Relaxed structures: P-31m CaSb2O6(11-20) on P312 SrGeTeO6(0001)

1 cell of CaSb2O6(11-20) on 2 of SrGeTeO6(0001), with [0001] along [2-1-10]; the film is strained by +1.6% and −3.5% in the plane and +1.4% along its normal. The learned potential PET-MAD placed the film on the substrate, for up to three pairs of terminations. DFT then relaxed up to 6 Å on each side of the interface, with the rest of the substrate held and the rest of the film rigid, and the same atoms of each slab alone.

The interface (7 Ca, 8 Ge, 90 O, 14 Sb, 8 Sr and 8 Te atoms), relaxed in r2SCAN+rVV10:
135
Lattice="-2.5336 4.3884 0 -7.6009 -4.3884 0 0 0 56" pbc="T T F"
Sr -10.077 -0.023 7.57
O -9.118 -1.751 8.725
O -7.127 -0.027 8.695
O -4.064 1.725 8.738
O -6.67 -2.678 8.768
O -4.068 -1.63 8.778
O -1.886 -0.025 8.799
Te -7.565 1.483 9.808
Ge -5.075 2.885 9.822
Ge -7.582 -1.424 9.86
Te -2.56 1.442 9.882
O -8.542 -2.694 10.919
O -6.032 -1.638 10.905
O -3.134 -0.051 10.94
O -8.235 0.005 10.912
O -5.984 1.631 10.923
O -3.509 2.743 10.944
Sr -7.599 -4.38 12.559
Sr -5.067 -0.01 12.558
O -6.648 -2.711 14.182
O -9.159 -1.664 14.182
O -4.092 -1.664 14.182
O -6.996 -0.013 14.182
O -1.929 -0.013 14.182
O -4.114 1.677 14.182
Te -5.067 -2.926 15.257
Ge -7.601 -1.463 15.257
Ge -2.534 -1.463 15.257
Te -2.534 1.463 15.257
O -8.554 -2.711 16.331
O -6.043 -1.664 16.331
O -8.206 -0.013 16.331
O -3.139 -0.013 16.331
O -6.02 1.677 16.331
O -3.509 2.724 16.331
Sr -5.067 0 17.955
Sr 0 0 17.955
O -6.648 -2.711 19.579
O -9.159 -1.664 19.579
O -4.092 -1.664 19.579
O -6.996 -0.013 19.579
O -1.929 -0.013 19.579
O -4.114 1.677 19.579
Te -5.067 -2.926 20.654
Ge -7.601 -1.463 20.654
Ge -2.534 -1.463 20.654
Te -2.534 1.463 20.654
O -8.554 -2.711 21.729
O -6.043 -1.664 21.729
O -8.206 -0.013 21.729
O -3.139 -0.013 21.729
O -6.02 1.677 21.729
O -3.509 2.724 21.729
Sr -5.059 -0.005 23.369
Sr -0.011 0.003 23.365
O -6.674 -2.708 24.993
O -4.08 -1.68 25.015
O -9.184 -1.62 25.018
O -6.982 -0.023 25.008
O -1.915 -0.011 25.016
O -4.119 1.65 25.034
Te -5.103 -2.943 26.065
Ge -7.637 -1.463 26.111
Te -2.506 1.479 26.122
Ge -5.037 2.929 26.079
O -6.057 -1.662 27.131
O -8.532 -2.712 27.16
O -8.134 -0.006 27.208
O -3.106 -0.041 27.153
O -6.1 1.786 27.226
O -3.575 2.622 27.239
Sr -5.078 0.048 28.367
O -6.119 -1.05 30.466
O -3.616 0.398 30.469
O -8.519 -2.778 30.706
Sb -7.757 -1.093 31.328
Sb -2.759 1.796 31.328
Ca -4.162 -1.546 31.592
O -9.693 -0.741 31.715
O -7.419 0.669 32.319
O -4.452 2.385 32.321
O -7.265 -1.792 33.116
O -2.398 1.021 33.117
O -4.87 -0.319 33.365
Ca -7.907 -3.838 33.992
Sb -6.724 -0.112 34.016
Sb -4.124 1.39 34.017
O -5.995 1.628 34.646
O -8.388 0.167 35.031
O -3.534 2.971 35.032
O -6.231 -1.092 35.694
O -3.523 0.473 35.694
O -8.646 -2.559 35.982
Ca -4.132 -1.598 36.688
Sb -7.913 -0.856 36.687
Sb -2.884 2.047 36.687
O -9.75 -0.64 37.393
O -7.326 0.753 37.68
O -4.567 2.348 37.681
O -7.267 -1.756 38.354
O -2.432 1.035 38.353
O -4.846 -0.365 38.644
Ca -7.933 -3.792 39.349
Sb -6.685 -0.147 39.348
Sb -4.112 1.338 39.348
O -5.95 1.554 40.055
O -8.367 0.154 40.343
O -3.526 2.947 40.342
O -6.232 -1.159 41.014
O -3.467 0.438 41.016
O -8.646 -2.559 41.306
Ca -4.132 -1.598 42.011
Sb -7.913 -0.856 42.01
Sb -2.884 2.047 42.01
O -9.75 -0.64 42.716
O -7.326 0.753 43.004
O -4.567 2.348 43.005
O -7.265 -1.758 43.671
O -2.425 1.036 43.672
O -4.834 -0.379 43.995
Ca -7.965 -3.733 44.679
Sb -6.684 -0.162 44.68
Sb -4.096 1.331 44.681
O -5.947 1.549 45.363
O -8.422 0.178 45.582
O -3.521 3.005 45.582
O -6.323 -1.169 46.368
O -3.405 0.516 46.37
O -8.7 -2.459 46.925
Ca -4.063 -1.709 47.298
Sb -8.019 -0.609 47.349
Sb -3.04 2.266 47.35
O -9.821 -0.516 48.13
O -7.236 0.752 48.323
O -4.611 2.269 48.322

The strained slab of P-31m CaSb2O6(11-20) alone (7 Ca, 42 O and 14 Sb atoms), relaxed in r2SCAN+rVV10:
63
Lattice="-2.5336 4.3884 0 -7.6009 -4.3884 0 0 0 32" pbc="T T F"
O -6.22 -1.022 7.043
O -3.589 0.497 7.043
O -8.583 -2.669 7.287
Sb -7.785 -1.034 8.012
Sb -2.797 1.847 8.012
Ca -4.226 -1.439 8.056
O -9.729 -0.684 8.399
O -7.438 0.723 8.985
O -4.492 2.426 8.985
O -7.303 -1.76 9.78
O -2.409 1.066 9.781
O -4.892 -0.285 9.976
Ca -7.922 -3.814 10.667
Sb -6.736 -0.078 10.671
Sb -4.15 1.416 10.671
O -6.004 1.641 11.334
O -8.4 0.189 11.691
O -3.549 2.991 11.691
O -6.242 -1.076 12.341
O -3.533 0.491 12.341
O -8.657 -2.542 12.636
Ca -4.143 -1.581 13.342
Sb -7.923 -0.839 13.341
Sb -2.895 2.064 13.341
O -9.761 -0.623 14.047
O -7.337 0.77 14.334
O -4.578 2.365 14.335
O -7.278 -1.739 15.008
O -2.443 1.052 15.007
O -4.857 -0.348 15.298
Ca -7.943 -3.775 16.004
Sb -6.696 -0.13 16.002
Sb -4.123 1.355 16.003
O -5.961 1.571 16.709
O -8.378 0.171 16.997
O -3.537 2.964 16.996
O -6.243 -1.142 17.669
O -3.478 0.455 17.67
O -8.657 -2.542 17.96
Ca -4.143 -1.581 18.665
Sb -7.923 -0.839 18.664
Sb -2.895 2.064 18.664
O -9.761 -0.623 19.371
O -7.337 0.77 19.658
O -4.578 2.365 19.659
O -7.276 -1.742 20.325
O -2.436 1.053 20.326
O -4.845 -0.363 20.649
Ca -7.976 -3.716 21.334
Sb -6.695 -0.146 21.334
Sb -4.107 1.347 21.335
O -5.957 1.565 22.017
O -8.433 0.195 22.236
O -3.531 3.022 22.236
O -6.333 -1.153 23.022
O -3.416 0.532 23.025
O -8.711 -2.442 23.579
Ca -4.074 -1.692 23.952
Sb -8.03 -0.592 24.004
Sb -3.051 2.283 24.004
O -9.832 -0.499 24.785
O -7.247 0.769 24.977
O -4.622 2.286 24.977
